Relaxed crystal structures

Sc2WC2 (C2/m), relaxed in r2SCAN:
{"group": "C2/m", "cell": {"a": 10.932, "b": 3.244, "c": 8.359, "beta": 111.61}, "sites": [["Sc", "4i", 0.6484, 0, 0.0523], ["Sc", "4i", 0.6644, 0, 0.5972], ["W", "4i", 0.0321, 0, 0.2678], ["C", "4i", 0.661, 0, 0.3247], ["C", "2a", 0, 0, 0], ["C", "2c", 0, 0, 0.5]]}

Sc2WC2 (C2/m), relaxed in PBEsol:
{"group": "C2/m", "cell": {"a": 10.732, "b": 3.222, "c": 8.385, "beta": 112.36}, "sites": [["Sc", "4i", 0.6517, 0, 0.059], ["Sc", "4i", 0.6644, 0, 0.5942], ["W", "4i", 0.0282, 0, 0.2655], ["C", "4i", 0.6605, 0, 0.3251], ["C", "2a", 0, 0, 0], ["C", "2c", 0, 0, 0.5]]}
